Relaxed surfaces of Mg14CdZnO16 (P4/mmm)

Miller indices refer to the conventional cell with roughly a = 8.6 Å, c = 4.3 Å. A slab's termination, or an adsorbate's site, needn't be the most stable one. Unless it was free, the lattice is the bulk crystal's, which may come from another functional.

A (100) slab (2 Cd, 28 Mg, 32 O and 2 Zn atoms), relaxed in r2SCAN with the first 32 atoms held:
64
Lattice="4.2592 0 0 0 8.5031 0 0 0 29.2647" pbc="T T F"
O 2.13 0 11.319
Mg 0 0 11.4
O 0 2.125 11.447
Mg 2.13 2.148 11.424
Mg 0 4.252 11.44
O 0 6.378 11.447
Mg 2.13 6.355 11.424
O 2.13 4.252 11.45
O 0 0 13.572
Cd 2.13 0 13.572
Mg 0 2.171 13.572
O 2.13 2.253 13.572
O 0 4.252 13.572
Mg 2.13 4.252 13.572
Mg 0 6.332 13.572
O 2.13 6.25 13.572
Mg 0 0 15.743
O 0 2.125 15.696
Mg 2.13 2.148 15.72
Mg 0 4.252 15.703
O 2.13 4.252 15.693
O 0 6.378 15.696
Mg 2.13 6.355 15.72
O 2.13 0 15.825
O 0 0 17.823
Mg 2.13 0 17.823
Mg 0 2.131 17.823
O 2.13 2.122 17.823
O 0 4.252 17.823
Zn 2.13 4.252 17.823
Mg 0 6.372 17.823
O 2.13 6.382 17.823
O 2.13 0 7.198
O 0 2.133 7.224
O 2.13 4.252 7.175
O 0 6.37 7.224
Mg 0 0 7.254
Mg 2.13 2.132 7.26
Mg 0 4.252 7.266
Mg 2.13 6.371 7.26
O 0 0 9.315
Mg 2.13 0 9.294
Mg 0 2.128 9.328
O 2.13 2.11 9.329
O 0 4.252 9.344
Zn 2.13 4.252 9.313
Mg 0 6.375 9.328
O 2.13 6.394 9.329
Mg 0 0 19.927
O 2.13 0 19.879
O 0 2.123 19.926
Mg 2.13 2.11 19.923
Mg 0 4.252 19.905
O 2.13 4.252 19.929
O 0 6.38 19.926
Mg 2.13 6.394 19.923
Mg 0 2.193 21.975
O 0 4.252 22.02
Mg 2.13 4.252 21.99
Mg 0 6.311 21.975
O 0 0 22.087
O 2.13 2.243 22.061
O 2.13 6.26 22.061
Cd 2.13 0 22.334

A (110) slab (2 Cd, 28 Mg, 32 O and 2 Zn atoms), relaxed in r2SCAN:
64
Lattice="4.2592 0 0 0 12.0252 0 0 0 26.408" pbc="T T F"
O 0 3.025 7.192
Mg 2.13 3.021 7.256
O 0 11.836 7.327
Mg 2.13 11.838 7.42
Mg 0 1.467 8.544
O 2.13 1.481 8.564
O 2.13 7.755 8.592
Mg 0 4.322 8.7
O 2.13 4.315 8.658
Mg 0 7.625 8.776
O 2.13 10.602 8.895
Mg 0 10.653 8.896
O 0 5.997 10.009
Cd 2.13 6.048 10.014
O 0 2.963 10.214
Mg 2.13 2.951 10.2
O 0 9.052 10.2
Mg 2.13 9.072 10.172
O 0 0.041 10.315
Zn 2.13 0.021 10.311
Mg 0 1.516 11.715
O 2.13 1.514 11.731
O 2.13 4.441 11.727
Mg 0 4.48 11.676
Mg 0 7.572 11.733
O 2.13 7.609 11.756
O 2.13 10.528 11.791
Mg 0 10.555 11.783
O 0 6.026 13.115
Mg 2.13 6.018 13.14
O 0 3.016 13.193
Mg 2.13 3.023 13.192
O 0 9.029 13.215
Mg 2.13 9.036 13.216
O 0 0.013 13.293
Mg 2.13 0.005 13.268
Mg 0 4.542 14.625
O 2.13 4.515 14.617
Mg 0 1.56 14.675
O 2.13 1.597 14.652
Mg 0 7.528 14.693
O 2.13 7.526 14.677
Mg 0 10.492 14.732
O 2.13 10.454 14.681
Zn 2.13 6.033 16.097
O 0 6.053 16.093
O 0 3.039 16.208
Mg 2.13 3.059 16.236
O 0 8.975 16.194
Mg 2.13 8.963 16.208
Cd 2.13 0.035 16.394
O 0 12.01 16.399
Mg 0 4.64 17.512
O 2.13 4.589 17.513
Mg 0 1.612 17.632
Mg 0 10.334 17.708
O 2.13 10.327 17.75
O 2.13 1.742 17.816
O 2.13 7.494 17.844
Mg 0 7.48 17.864
Mg 2.13 5.826 18.988
O 0 5.824 19.081
O 0 9.038 19.216
Mg 2.13 9.034 19.152

A (310) slab (4 Cd, 56 Mg, 64 O and 4 Zn atoms), relaxed in r2SCAN with the first 76 atoms held:
128
Lattice="4.2592 0 0 0 26.8892 0 0 0 29.8281" pbc="T T F"
O 0 10.756 11.881
Cd 2.13 10.756 11.881
O 0 17.479 11.88
Mg 2.13 17.464 11.909
O 0 24.2 11.881
Zn 2.13 24.2 11.881
O 2.13 1.976 12.433
Mg 0 2.002 12.51
O 2.13 15.46 12.549
O 2.13 8.618 12.594
Mg 0 8.696 12.568
Mg 0 15.463 12.559
Mg 0 22.189 12.552
O 2.13 22.18 12.555
O 0 0.001 13.226
O 0 6.722 13.226
Mg 2.13 6.722 13.226
O 0 13.443 13.225
Mg 2.13 13.473 13.24
O 0 20.167 13.226
Mg 2.13 20.167 13.226
Mg 2.13 26.861 13.212
Mg 0 4.749 13.884
O 2.13 4.826 13.858
Mg 0 11.442 13.941
Mg 0 18.145 13.9
O 2.13 18.154 13.897
Mg 0 24.871 13.892
O 2.13 24.874 13.902
O 2.13 11.468 14.019
Mg 2.13 22.87 14.542
O 0 2.689 14.57
Cd 2.13 2.689 14.57
O 0 9.412 14.569
Mg 2.13 9.397 14.598
O 0 16.134 14.57
Zn 2.13 16.134 14.57
O 0 22.855 14.571
O 2.13 20.799 15.122
Mg 0 7.396 15.248
O 2.13 7.393 15.238
Mg 0 14.122 15.241
O 2.13 14.113 15.244
Mg 0 20.825 15.199
Mg 0 0.629 15.257
O 2.13 0.552 15.283
O 0 5.377 15.914
Mg 2.13 5.406 15.929
O 0 12.1 15.915
Mg 2.13 12.1 15.915
O 0 18.824 15.915
Mg 2.13 18.794 15.901
O 0 25.545 15.915
Mg 2.13 25.545 15.915
O 2.13 23.649 16.547
Mg 0 3.376 16.63
Mg 0 10.078 16.589
O 2.13 10.087 16.585
Mg 0 16.804 16.581
O 2.13 16.807 16.591
Mg 0 23.571 16.572
O 2.13 3.401 16.707
Mg 2.13 14.803 17.231
O 0 1.345 17.258
Mg 2.13 1.33 17.287
O 0 8.067 17.259
Zn 2.13 8.067 17.259
O 0 14.788 17.26
O 0 21.511 17.259
Cd 2.13 21.511 17.259
O 2.13 12.732 17.811
O 2.13 6.046 17.933
Mg 0 6.055 17.929
Mg 0 12.758 17.888
Mg 0 26.219 17.937
O 2.13 26.216 17.927
O 2.13 24.664 7.21
Mg 0 24.61 7.297
O 0 22.766 7.946
Mg 2.13 22.813 7.955
O 2.13 20.901 8.525
Mg 0 20.862 8.624
O 2.13 0.722 8.659
Mg 0 0.691 8.752
Cd 2.13 18.703 8.947
O 0 25.559 9.122
Mg 2.13 25.576 9.076
O 0 18.791 9.184
O 2.13 16.678 9.901
Mg 0 23.502 9.924
O 2.13 23.509 9.896
Mg 0 16.761 9.963
O 0 1.318 10.606
Mg 2.13 1.266 10.579
O 0 14.795 10.566
Mg 2.13 14.799 10.59
O 0 21.492 10.58
Mg 2.13 21.476 10.578
O 2.13 12.899 11.192
Mg 0 19.478 11.239
Mg 0 26.183 11.238
O 2.13 26.186 11.21
Mg 0 12.848 11.259
O 2.13 19.498 11.286
Mg 2.13 10.731 18.528
O 0 4.068 18.594
Mg 2.13 4.079 18.614
O 0 10.758 18.592
O 0 24.306 18.629
Mg 2.13 24.356 18.637
Mg 0 2.077 19.244
O 2.13 2.088 19.237
Mg 0 8.736 19.217
O 2.13 8.764 19.303
O 0 0.111 19.881
Zn 2.13 0.104 19.906
O 0 6.748 19.92
Mg 2.13 6.745 19.882
Mg 0 4.748 20.553
O 2.13 4.763 20.6
O 2.13 24.944 20.588
Mg 0 25.031 20.569
O 0 2.779 21.238
Mg 2.13 2.771 21.205
Mg 0 0.807 21.852
O 2.13 0.852 21.932
Mg 2.13 25.794 22.402
O 0 25.755 22.477
